Relaxed structures from a DFT study of B on Ge's site next to interstitial H in SiGe (F-43m)

They can include metastable forms and reference structures, such as a clean host or a free molecule. Learned potentials proposed many of the starting structures, and made any amorphous part.

The perfect supercell (128 Ge and 128 Si atoms), relaxed in HSE06:
256
Lattice="-11.1025 11.1025 11.1025 11.1025 -11.1025 11.1025 11.1025 11.1025 -11.1025" pbc="T T T"
Si 9.714 9.715 -9.714
Ge 8.326 8.327 -8.327
Si 9.714 6.939 -6.939
Si 6.938 9.715 -6.939
Ge 8.326 5.551 -5.551
Ge 13.878 5.551 -5.551
Ge 5.551 8.327 -5.551
Ge 11.102 8.327 -5.551
Ge 8.326 11.102 -5.551
Ge 5.551 13.878 -5.551
Si 4.163 4.163 -4.163
Si 9.714 4.163 -4.163
Si 15.265 4.163 -4.163
Si 6.938 6.939 -4.163
Si 12.49 6.939 -4.163
Si 4.163 9.715 -4.163
Si 9.714 9.715 -4.163
Si 6.938 12.49 -4.163
Si 4.163 15.266 -4.163
Ge 2.775 2.776 -2.775
Ge 8.326 2.776 -2.775
Ge 13.878 2.776 -2.775
Ge 5.551 5.551 -2.775
Ge 11.102 5.551 -2.775
Ge 2.775 8.327 -2.775
Ge 8.326 8.327 -2.775
Ge 5.551 11.102 -2.775
Ge 2.775 13.878 -2.775
Si 4.163 1.388 -1.388
Si 9.714 1.388 -1.388
Si 15.265 1.388 -1.388
Si 1.387 4.163 -1.388
Si 6.938 4.163 -1.388
Si 12.49 4.163 -1.388
Si 4.163 6.939 -1.388
Si 9.714 6.939 -1.388
Si 1.387 9.715 -1.388
Si 6.938 9.715 -1.388
Si 4.163 12.49 -1.388
Si 1.387 15.266 -1.388
Ge 2.775 0 0
Ge 8.326 0 0
Ge 13.878 0 0
Ge 19.429 0 0
Ge -0.001 2.776 0
Ge 5.551 2.776 0
Ge 11.102 2.776 0
Ge 16.653 2.776 0
Ge 2.775 5.551 0
Ge 8.326 5.551 0
Ge 13.878 5.551 0
Ge -0.001 8.327 0
Ge 5.551 8.327 0
Ge 11.102 8.327 0
Ge 2.775 11.102 0
Ge 8.326 11.102 0
Ge -0.001 13.878 0
Ge 5.551 13.878 0
Ge 2.775 16.654 0
Ge -0.001 19.429 0
Si 4.163 -1.388 1.388
Si 9.714 -1.388 1.388
Si 15.265 -1.388 1.388
Si 1.387 1.388 1.388
Si 6.938 1.388 1.388
Si 12.49 1.388 1.388
Si 18.041 1.388 1.388
Si -1.388 4.163 1.388
Si 4.163 4.163 1.388
Si 9.714 4.163 1.388
Si 15.265 4.163 1.388
Si 1.387 6.939 1.388
Si 6.938 6.939 1.388
Si 12.49 6.939 1.388
Si -1.388 9.715 1.388
Si 4.163 9.715 1.388
Si 9.714 9.715 1.388
Si 1.387 12.49 1.388
Si 6.938 12.49 1.388
Si -1.388 15.266 1.388
Si 4.163 15.266 1.388
Si 1.387 18.042 1.388
Ge 2.775 -2.776 2.776
Ge 8.326 -2.776 2.776
Ge 13.878 -2.776 2.776
Ge -0.001 0 2.776
Ge 5.551 0 2.776
Ge 11.102 0 2.776
Ge 16.653 0 2.776
Ge -2.776 2.776 2.776
Ge 2.775 2.776 2.776
Ge 8.326 2.776 2.776
Ge 13.878 2.776 2.776
Ge -0.001 5.551 2.776
Ge 5.551 5.551 2.776
Ge 11.102 5.551 2.776
Ge -2.776 8.327 2.776
Ge 2.775 8.327 2.776
Ge 8.326 8.327 2.776
Ge -0.001 11.103 2.776
Ge 5.551 11.103 2.776
Ge -2.776 13.878 2.776
Ge 2.775 13.878 2.776
Ge -0.001 16.654 2.776
Si 4.163 -4.163 4.164
Si 9.714 -4.163 4.164
Si 15.265 -4.163 4.164
Si 1.387 -1.388 4.164
Si 6.938 -1.388 4.164
Si 12.49 -1.388 4.164
Si -1.388 1.388 4.164
Si 4.163 1.388 4.164
Si 9.714 1.388 4.164
Si 15.265 1.388 4.164
Si -4.164 4.163 4.164
Si 1.387 4.163 4.164
Si 6.938 4.163 4.164
Si 12.49 4.163 4.164
Si -1.388 6.939 4.164
Si 4.163 6.939 4.164
Si 9.714 6.939 4.164
Si -4.164 9.715 4.164
Si 1.387 9.715 4.164
Si 6.938 9.715 4.164
Si -1.388 12.49 4.164
Si 4.163 12.49 4.164
Si -4.164 15.266 4.164
Si 1.387 15.266 4.164
Ge 8.326 -5.551 5.552
Ge 13.878 -5.551 5.551
Ge 5.551 -2.776 5.551
Ge 11.102 -2.776 5.551
Ge 2.775 0 5.551
Ge 8.326 0 5.551
Ge 13.878 0 5.551
Ge -0.001 2.776 5.551
Ge 5.551 2.776 5.551
Ge 11.102 2.776 5.552
Ge -2.776 5.551 5.552
Ge 2.775 5.551 5.551
Ge 8.326 5.551 5.551
Ge 13.878 5.551 5.551
Ge -5.552 8.327 5.551
Ge -0.001 8.327 5.551
Ge 5.551 8.327 5.551
Ge 11.102 8.327 5.551
Ge -2.776 11.102 5.551
Ge 2.775 11.103 5.551
Ge 8.326 11.103 5.552
Ge -5.552 13.878 5.551
Ge -0.001 13.878 5.552
Ge 5.551 13.878 5.552
Si 9.714 -6.939 6.939
Si 6.938 -4.163 6.939
Si 12.49 -4.163 6.939
Si 4.163 -1.388 6.939
Si 9.714 -1.388 6.939
Si 1.387 1.388 6.939
Si 6.938 1.388 6.939
Si 12.49 1.388 6.939
Si -1.388 4.163 6.939
Si 4.163 4.163 6.939
Si 9.714 4.163 6.939
Si -4.164 6.939 6.939
Si 1.387 6.939 6.939
Si 6.938 6.939 6.939
Si 12.49 6.939 6.939
Si -6.94 9.715 6.939
Si -1.388 9.715 6.939
Si 4.163 9.715 6.939
Si 9.714 9.715 6.939
Si -4.164 12.49 6.939
Si 1.387 12.49 6.939
Si 6.938 12.49 6.939
Ge 8.326 -8.327 8.327
Ge 5.551 -5.551 8.327
Ge 11.102 -5.551 8.327
Ge 2.775 -2.776 8.327
Ge 8.326 -2.776 8.327
Ge -0.001 0 8.327
Ge 5.551 0 8.327
Ge 11.102 0 8.327
Ge -2.776 2.776 8.327
Ge 2.775 2.776 8.327
Ge 8.326 2.776 8.327
Ge -5.552 5.551 8.327
Ge -0.001 5.551 8.327
Ge 5.551 5.551 8.327
Ge 11.102 5.551 8.327
Ge -8.327 8.327 8.327
Ge -2.776 8.327 8.327
Ge 2.775 8.327 8.327
Ge 8.326 8.327 8.327
Ge -5.552 11.102 8.327
Ge -0.001 11.103 8.327
Ge 5.551 11.103 8.327
Si 9.714 -9.715 9.715
Si 6.938 -6.939 9.715
Si 4.163 -4.163 9.715
Si 9.714 -4.163 9.715
Si 1.387 -1.388 9.715
Si 6.938 -1.388 9.715
Si -1.388 1.388 9.715
Si 4.163 1.388 9.715
Si 9.714 1.388 9.715
Si -4.164 4.163 9.715
Si 1.387 4.163 9.715
Si 6.938 4.163 9.715
Si -6.94 6.939 9.715
Si -1.388 6.939 9.715
Si 4.163 6.939 9.715
Si 9.714 6.939 9.715
Si -9.715 9.715 9.715
Si -4.164 9.715 9.715
Si 1.387 9.715 9.715
Si 6.938 9.715 9.715
Ge 8.326 -5.551 11.103
Ge 5.551 -2.776 11.103
Ge 2.775 0 11.103
Ge 8.326 0 11.103
Ge -0.001 2.776 11.103
Ge 5.551 2.776 11.103
Ge -2.776 5.551 11.103
Ge 2.775 5.551 11.103
Ge 8.326 5.551 11.103
Ge -5.552 8.327 11.103
Ge -0.001 8.327 11.103
Ge 5.551 8.327 11.103
Si 6.938 -4.163 12.491
Si 4.163 -1.388 12.491
Si 1.387 1.388 12.491
Si 6.938 1.388 12.491
Si -1.388 4.163 12.491
Si 4.163 4.163 12.491
Si -4.164 6.939 12.491
Si 1.387 6.939 12.491
Si 6.938 6.939 12.491
Ge 5.551 -5.551 13.878
Ge 2.775 -2.776 13.878
Ge -0.001 0 13.878
Ge 5.551 0 13.878
Ge -2.776 2.776 13.878
Ge 2.775 2.776 13.878
Ge -5.552 5.551 13.878
Ge -0.001 5.551 13.878
Ge 5.551 5.551 13.878
Si 4.163 -4.163 15.266
Si 1.387 -1.388 15.266
Si -1.388 1.388 15.266
Si 4.163 1.388 15.266
Si -4.164 4.163 15.266
Si 1.387 4.163 15.266
Ge 2.775 0 16.654
Ge -0.001 2.776 16.654
Si 1.387 1.388 18.042
Ge -0.001 0 19.43

A periodic cell (1 B, 127 Ge, 1 H and 128 Si atoms), relaxed in HSE06:
257
Lattice="-11.1025 11.1025 11.1025 11.1025 -11.1025 11.1025 11.1025 11.1025 -11.1025" pbc="T T T"
Si 9.904 9.823 -9.607
Ge 8.401 8.382 -8.343
H 10.512 11.691 -7.738
Si 9.715 6.945 -6.941
Ge 13.874 5.559 -5.556
Ge 5.556 8.325 -5.555
Ge 11.118 8.382 -5.626
Ge 8.291 11.074 -5.517
Si 4.16 4.16 -4.158
Si 9.713 4.165 -4.165
Si 15.262 4.169 -4.168
Si 6.94 6.935 -4.165
Si 12.482 6.977 -4.202
Si 9.731 9.705 -4.169
Si 6.922 12.502 -4.147
Ge 2.771 2.771 -2.768
Ge 8.325 2.777 -2.775
Ge 13.879 2.778 -2.778
Ge 5.55 5.549 -2.775
Ge 11.104 5.573 -2.8
Ge 2.776 8.321 -2.775
Ge 8.329 8.325 -2.782
Ge 5.542 11.097 -2.767
Si 4.146 1.382 -1.371
Si 9.714 1.389 -1.389
Si 15.268 1.388 -1.389
Si 1.379 4.125 -1.351
Si 6.933 4.16 -1.385
Si 12.488 4.176 -1.403
Si 4.16 6.931 -1.385
Si 9.714 6.938 -1.391
Si 1.388 9.713 -1.389
Si 6.941 9.71 -1.389
Si 4.158 12.492 -1.383
Ge 2.757 -0.011 0.018
Ge 8.326 0.002 0.001
Ge 13.879 0 -0.001
Ge 5.542 2.771 0.003
Ge 11.103 2.783 -0.009
Ge 16.659 2.772 -0.003
Ge 2.771 5.539 0.004
Ge 8.324 5.549 -0.002
Ge 13.878 5.553 -0.006
Ge 5.549 8.321 -0.001
Ge 11.102 8.326 -0.002
Ge 2.772 11.101 0.003
Ge 8.326 11.099 0.001
Ge -0.003 13.878 0.001
Ge 5.551 13.876 0.003
Ge 2.779 16.646 -0.005
Ge 0.011 19.447 0.018
Ge 19.504 -0.016 0.054
Ge 0.015 2.701 0.054
Si 9.714 -1.386 1.389
Si 15.268 -1.389 1.387
Si 6.935 1.386 1.389
Si 12.489 1.39 1.382
Si 18.046 1.37 1.377
Si 4.125 4.125 1.395
Si -1.371 4.158 1.378
Si 9.713 4.163 1.385
Si 15.266 4.161 1.383
Si 1.388 6.937 1.387
Si 6.926 6.924 1.389
Si 12.49 6.938 1.386
Si 4.164 9.713 1.387
Si 9.712 9.709 1.388
Si 1.385 12.491 1.389
Si 6.939 12.488 1.389
Si -1.387 15.269 1.389
Si 4.163 15.264 1.389
Si 1.398 18.037 1.377
Si 1.279 1.197 1.496
B 0.186 -0.187 2.588
Ge 2.757 -2.757 2.764
Ge 8.326 -2.775 2.777
Ge 13.879 -2.777 2.776
Ge 5.544 -0.003 2.772
Ge 11.102 0.002 2.777
Ge 16.653 0.001 2.776
Ge 2.72 2.701 2.759
Ge 8.325 2.775 2.774
Ge 13.876 2.776 2.772
Ge 5.529 5.527 2.773
Ge -0.001 5.551 2.776
Ge 11.101 5.551 2.774
Ge 2.776 8.325 2.776
Ge 8.318 8.318 2.774
Ge -0.003 11.102 2.777
Ge 5.551 11.101 2.777
Ge -2.776 13.879 2.774
Ge 2.774 13.878 2.777
Ge 0.003 16.66 2.772
Si 1.279 -1.28 3.973
Si 18.046 -1.398 4.146
Si 1.397 4.158 4.146
Si 9.714 -4.164 4.164
Si 15.268 -4.164 4.163
Si 4.146 -4.146 4.157
Si 6.935 -1.386 4.161
Si 12.489 -1.393 4.165
Si 4.157 1.387 4.162
Si 9.713 1.39 4.165
Si 15.262 1.386 4.161
Si 6.937 4.162 4.164
Si 12.488 4.163 4.161
Si -1.387 6.943 4.161
Si 4.164 6.936 4.163
Si 9.713 6.938 4.163
Si -4.163 9.716 4.161
Si 1.392 9.716 4.165
Si 6.939 9.713 4.164
Si -1.391 12.491 4.165
Si 4.164 12.49 4.164
Si -4.163 15.268 4.164
Si 1.386 15.269 4.161
Si -1.527 1.527 4.302
Ge 5.542 -2.772 5.546
Ge 2.72 -0.016 5.476
Ge 5.55 2.772 5.547
Ge 2.777 5.546 5.548
Ge 13.874 5.551 5.549
Ge -2.773 16.655 5.547
Ge 8.325 -5.55 5.552
Ge 13.879 -5.554 5.553
Ge 11.103 -2.784 5.559
Ge 8.325 -0.001 5.55
Ge 13.876 -0.003 5.551
Ge 0.028 2.81 5.586
Ge 11.101 2.779 5.554
Ge 16.642 2.777 5.552
Ge -2.778 5.562 5.552
Ge 8.325 5.552 5.552
Ge 0.003 8.328 5.551
Ge 5.553 8.325 5.553
Ge 11.1 8.328 5.551
Ge -2.78 11.104 5.554
Ge 2.784 11.101 5.559
Ge 8.327 11.102 5.552
Ge -5.553 13.879 5.552
Ge 0 13.879 5.55
Ge 5.55 13.88 5.552
Si 9.713 -6.941 6.94
Si 6.933 -4.16 6.935
Si 4.125 -1.38 6.9
Si 9.713 -1.39 6.938
Si 15.266 -1.392 6.936
Si 1.397 1.37 6.933
Si 6.937 1.388 6.937
Si 12.488 1.386 6.938
Si 4.167 4.162 6.937
Si 9.714 4.17 6.945
Si 15.259 4.166 6.941
Si -4.167 6.945 6.941
Si 1.391 6.938 6.936
Si 6.942 6.942 6.944
Si 12.488 6.938 6.937
Si -6.939 9.716 6.937
Si -1.387 9.716 6.938
Si 9.716 9.716 6.942
Si -4.17 12.49 6.945
Si 1.389 12.491 6.938
Si 6.94 12.491 6.94
Si 12.488 -4.178 6.952
Si -1.4 4.18 6.955
Si 4.178 9.716 6.952
Ge 5.55 -5.551 8.324
Ge 11.104 -5.575 8.348
Ge 2.771 -2.772 8.314
Ge 8.324 -2.778 8.324
Ge -0.001 0.001 8.326
Ge 5.529 -0.002 8.302
Ge 11.101 -0.002 8.326
Ge -2.778 2.777 8.337
Ge 2.777 2.772 8.321
Ge 8.325 2.777 8.327
Ge 13.874 2.774 8.326
Ge -5.551 5.551 8.326
Ge 0.004 5.56 8.335
Ge 5.553 5.552 8.327
Ge 11.101 5.561 8.336
Ge -2.774 8.331 8.326
Ge 2.781 8.326 8.328
Ge 8.331 8.331 8.335
Ge -5.562 11.103 8.337
Ge 0.001 11.104 8.326
Ge 5.575 11.101 8.348
Si 9.715 -9.716 9.72
Si 6.94 -6.941 9.71
Si 4.16 -4.16 9.706
Si 9.714 -4.166 9.713
Si 1.388 -1.389 9.712
Si 6.926 -1.387 9.699
Si -1.387 1.386 9.718
Si 4.164 1.388 9.712
Si 9.713 1.388 9.713
Si -4.167 4.166 9.72
Si 1.391 4.161 9.713
Si 6.942 4.169 9.717
Si 12.488 4.162 9.714
Si -6.938 6.937 9.712
Si -1.39 6.944 9.719
Si 4.171 6.942 9.717
Si 9.72 6.956 9.731
Si -9.705 9.704 9.71
Si -4.163 9.716 9.714
Si 1.389 9.714 9.713
Si 6.977 9.723 9.752
Ge 8.329 -5.557 11.1
Ge 5.549 -2.776 11.096
Ge 11.102 -2.778 11.101
Ge 2.776 0 11.1
Ge 8.318 -0.001 11.093
Ge 0.003 2.776 11.103
Ge 5.553 2.778 11.1
Ge -2.774 5.551 11.106
Ge 2.781 5.553 11.101
Ge 8.331 5.559 11.106
Ge -5.544 8.322 11.098
Ge 0.001 8.33 11.105
Ge 5.563 8.331 11.106
Si 6.941 -4.164 12.486
Si 4.164 -1.388 12.488
Si 9.712 -1.387 12.485
Si 1.392 1.39 12.491
Si 6.939 1.389 12.488
Si -1.387 4.163 12.491
Si 4.178 4.176 12.491
Si -4.163 6.938 12.491
Si 1.389 6.938 12.489
Si 6.977 6.977 12.498
Si -6.936 9.704 12.48
Ge 8.291 -8.292 13.849
Ge 5.542 -5.543 13.873
Ge 2.772 -2.773 13.876
Ge 8.326 -2.774 13.875
Ge -0.002 0.002 13.877
Ge 5.551 0.001 13.876
Ge -2.78 2.779 13.879
Ge 2.784 2.783 13.877
Ge -5.562 5.561 13.878
Ge 0.001 5.551 13.879
Ge 5.575 5.573 13.876
Si 6.922 -6.923 15.277
Si 4.158 -4.159 15.267
Si 1.385 -1.386 15.266
Si -1.391 1.39 15.266
Si 4.164 1.389 15.266
Si -4.17 4.17 15.265
Si 1.389 4.163 15.266
Ge 5.551 -2.772 16.651
Ge 2.774 0.002 16.653
Ge 0 2.775 16.654
Si 1.386 1.386 18.044
Ge 2.779 -2.78 19.421
Ge 0.003 -0.003 19.435
Ge -2.773 2.772 19.43

A periodic cell (1 B, 127 Ge, 1 H and 128 Si atoms, charge -2), relaxed in HSE06:
257
Lattice="-11.1025 11.1025 11.1025 11.1025 -11.1025 11.1025 11.1025 11.1025 -11.1025" pbc="T T T"
Si 9.908 9.877 -9.521
Ge 8.385 8.393 -8.334
Ge 8.384 13.815 -8.313
H 11.19 8.565 -8.239
Si 12.053 9.635 -7.376
Si 9.708 6.961 -6.927
Si 6.952 9.714 -6.937
Ge 13.872 5.574 -5.557
Ge 5.557 8.33 -5.552
Ge 11.088 8.367 -5.557
Ge 8.399 11.113 -5.62
Ge 5.565 13.872 -5.556
Si 4.157 4.158 -4.154
Si 9.707 4.17 -4.165
Si 15.258 4.178 -4.17
Si 6.939 6.934 -4.163
Si 12.486 6.98 -4.178
Si 4.167 9.711 -4.163
Si 9.709 9.721 -4.156
Si 6.984 12.477 -4.207
Si 4.173 15.26 -4.169
Ge 2.77 2.77 -2.762
Ge 8.324 2.778 -2.773
Ge 13.88 2.781 -2.778
Ge 5.549 5.552 -2.773
Ge 11.105 5.569 -2.793
Ge 2.776 8.324 -2.772
Ge 8.322 8.331 -2.776
Ge 5.576 11.105 -2.8
Si 9.711 1.387 -1.385
Si 15.269 1.392 -1.388
Si 20.806 1.385 -1.365
Si 1.373 4.126 -1.351
Si 6.929 4.158 -1.381
Si 12.486 4.173 -1.397
Si 4.155 6.929 -1.379
Si 9.711 6.941 -1.391
Si 1.387 9.714 -1.386
Si 6.934 9.71 -1.387
Si 4.178 12.489 -1.403
Si 1.393 15.264 -1.394
Si 4.163 18.037 -1.388
Si 4.119 1.374 -1.342
Ge 8.321 0 0.003
Ge 13.882 0 0
Ge 5.538 2.77 0.007
Ge 11.103 2.78 -0.003
Ge 16.66 2.772 0.005
Ge 2.77 5.534 0.008
Ge 8.323 5.55 -0.001
Ge 13.88 5.555 -0.005
Ge 0.001 8.323 0.004
Ge 5.545 8.324 0.003
Ge 11.104 8.33 -0.006
Ge 2.782 11.106 -0.006
Ge 8.329 11.103 -0.006
Ge -0.002 13.886 0.001
Ge 5.554 13.881 -0.002
Ge 2.763 16.654 -0.003
Ge 2.706 0.011 0.073
Ge 19.494 -0.034 0.065
Ge 0.014 2.712 0.058
Ge -0.008 19.495 0.058
Si 4.17 -1.382 1.382
Si 15.275 -1.383 1.39
Si 6.93 1.385 1.397
Si 12.491 1.389 1.387
Si 18.064 1.385 1.377
Si 4.12 4.117 1.406
Si 9.712 4.164 1.389
Si 15.268 4.164 1.383
Si 1.383 6.928 1.393
Si 6.923 6.924 1.392
Si 12.49 6.941 1.385
Si 4.16 9.713 1.391
Si 9.711 9.711 1.386
Si 1.39 12.495 1.385
Si 6.941 12.49 1.385
Si -1.379 15.282 1.397
Si 4.161 15.273 1.38
Si 1.399 18.064 1.382
Si 1.201 1.221 1.569
B -0.041 0.062 2.735
Ge 8.32 -2.772 2.778
Ge 13.882 -2.775 2.774
Ge 2.769 -2.735 2.762
Ge 5.531 0.015 2.788
Ge 11.101 -0.001 2.777
Ge 16.67 0.004 2.773
Ge 2.72 2.698 2.774
Ge 8.323 2.777 2.776
Ge 13.881 2.776 2.776
Ge 0.001 5.53 2.777
Ge 5.528 5.525 2.775
Ge 11.103 5.554 2.776
Ge -2.773 8.323 2.777
Ge 2.773 8.322 2.777
Ge 8.319 8.32 2.775
Ge 0 11.105 2.776
Ge 5.55 11.104 2.776
Ge -2.776 13.886 2.774
Ge 2.775 13.887 2.776
Ge 0.002 16.686 2.779
Si -1.207 1.221 3.977
Si -4.128 4.126 4.15
Si 9.711 -4.161 4.164
Si 15.271 -4.162 4.166
Si 4.148 -4.123 4.16
Si 6.926 -1.383 4.162
Si 12.491 -1.392 4.165
Si 4.111 1.352 4.203
Si 9.712 1.39 4.167
Si 15.274 1.385 4.158
Si 1.389 4.135 4.165
Si 6.93 4.157 4.17
Si 12.491 4.164 4.164
Si -1.383 6.928 4.159
Si 4.16 6.932 4.167
Si 9.713 6.939 4.167
Si -4.162 9.714 4.163
Si 1.389 9.715 4.165
Si 6.938 9.714 4.166
Si 12.492 9.71 4.164
Si -1.391 12.495 4.167
Si 4.162 12.495 4.163
Si -4.17 15.264 4.169
Si 1.382 15.281 4.158
Ge 2.611 -0.128 5.387
Ge 13.882 -0.002 5.548
Ge -0.002 2.698 5.496
Ge 5.533 2.76 5.538
Ge -2.768 5.534 5.546
Ge 2.771 5.538 5.547
Ge 0.001 8.322 5.549
Ge -2.779 16.654 5.539
Ge 13.88 -5.552 5.555
Ge 8.322 -5.547 5.553
Ge 5.536 -2.756 5.565
Ge 11.102 -2.781 5.559
Ge 8.319 0.001 5.552
Ge 11.1 2.782 5.558
Ge 8.322 5.551 5.553
Ge 13.881 5.55 5.553
Ge -5.548 8.324 5.552
Ge 5.55 8.324 5.553
Ge 11.101 8.328 5.556
Ge -2.783 11.106 5.558
Ge 2.779 11.103 5.555
Ge 8.327 11.103 5.555
Ge 0 13.887 5.551
Ge 5.548 13.884 5.553
Si 9.71 -6.939 6.942
Si 6.931 -4.153 6.936
Si 9.711 -1.386 6.94
Si 4.1 -1.337 6.876
Si 1.427 1.352 6.887
Si 6.928 1.392 6.939
Si 12.492 1.385 6.935
Si -1.37 4.117 6.897
Si 4.164 4.156 6.94
Si -4.155 6.929 6.932
Si 1.39 6.932 6.936
Si 6.942 6.943 6.946
Si 12.493 6.94 6.944
Si -6.939 9.711 6.943
Si -1.386 9.713 6.936
Si 4.171 9.717 6.948
Si 9.717 9.719 6.949
Si 1.387 12.495 6.938
Si 6.938 12.495 6.943
Si 12.488 -4.175 6.952
Si 9.715 4.177 6.952
Si -4.179 12.489 6.954
Ge 8.331 -8.33 8.334
Ge 11.104 -5.572 8.348
Ge 5.55 -5.547 8.327
Ge 2.789 -2.756 8.312
Ge 8.325 -2.776 8.329
Ge 0.012 0.015 8.308
Ge 5.525 -0.01 8.301
Ge 11.101 0.001 8.328
Ge -2.769 2.77 8.314
Ge 2.762 2.76 8.309
Ge 8.322 2.779 8.327
Ge 13.88 2.773 8.32
Ge -0.002 5.525 8.304
Ge 5.55 5.549 8.326
Ge -5.549 5.552 8.325
Ge 11.099 5.572 8.349
Ge -8.328 8.33 8.334
Ge -2.773 8.324 8.321
Ge 2.777 8.324 8.326
Ge 8.326 8.333 8.338
Ge 0 11.104 8.327
Ge 5.567 11.1 8.343
Ge -5.576 11.105 8.352
Si 6.937 -6.938 9.713
Si 4.16 -4.153 9.707
Si 9.712 -4.167 9.718
Si 1.385 -1.383 9.702
Si 6.926 -1.382 9.702
Si -1.379 1.385 9.706
Si 4.163 1.392 9.704
Si 9.713 1.392 9.716
Si -4.158 4.158 9.705
Si 1.394 4.157 9.706
Si 6.946 4.175 9.722
Si -1.384 6.924 9.7
Si 4.17 6.943 9.718
Si -9.713 9.714 9.728
Si -4.163 9.71 9.71
Si 1.389 9.715 9.714
Si 6.971 9.733 9.747
Si 9.727 6.984 9.751
Ge 8.331 -5.559 11.107
Ge 5.553 -2.776 11.101
Ge 2.776 0.001 11.096
Ge 8.321 -0.001 11.097
Ge 0 2.777 11.099
Ge 5.551 2.779 11.098
Ge -2.777 5.55 11.099
Ge 2.776 5.551 11.098
Ge 8.333 5.569 11.11
Ge -5.552 8.331 11.098
Ge -0.002 8.32 11.095
Ge 5.562 8.333 11.102
Si 9.712 -6.961 12.488
Si 6.942 -4.167 12.488
Si 4.164 -1.386 12.487
Si 9.713 -1.387 12.489
Si 1.391 1.39 12.488
Si 6.94 1.392 12.489
Si -1.387 4.164 12.489
Si 4.176 4.177 12.491
Si -4.167 6.941 12.487
Si 1.391 6.939 12.489
Si 6.975 6.984 12.504
Si -1.39 9.711 12.487
Ge 5.572 -5.572 13.88
Ge 2.783 -2.781 13.878
Ge 0.001 -0.001 13.877
Ge 5.551 0.001 13.877
Ge -2.779 2.78 13.879
Ge 2.781 2.782 13.876
Ge -5.569 5.569 13.881
Ge -0.001 5.554 13.879
Ge 5.573 5.573 13.875
Si 4.176 -4.175 15.264
Si -1.389 1.389 15.267
Si 4.159 1.385 15.268
Si -4.173 4.173 15.262
Si 1.388 4.164 15.267
Ge 2.772 -0.002 16.658
Ge 0 2.776 16.657
Ge 5.544 2.773 16.657
Si 1.382 1.385 18.05
Ge -0.003 0.004 19.447
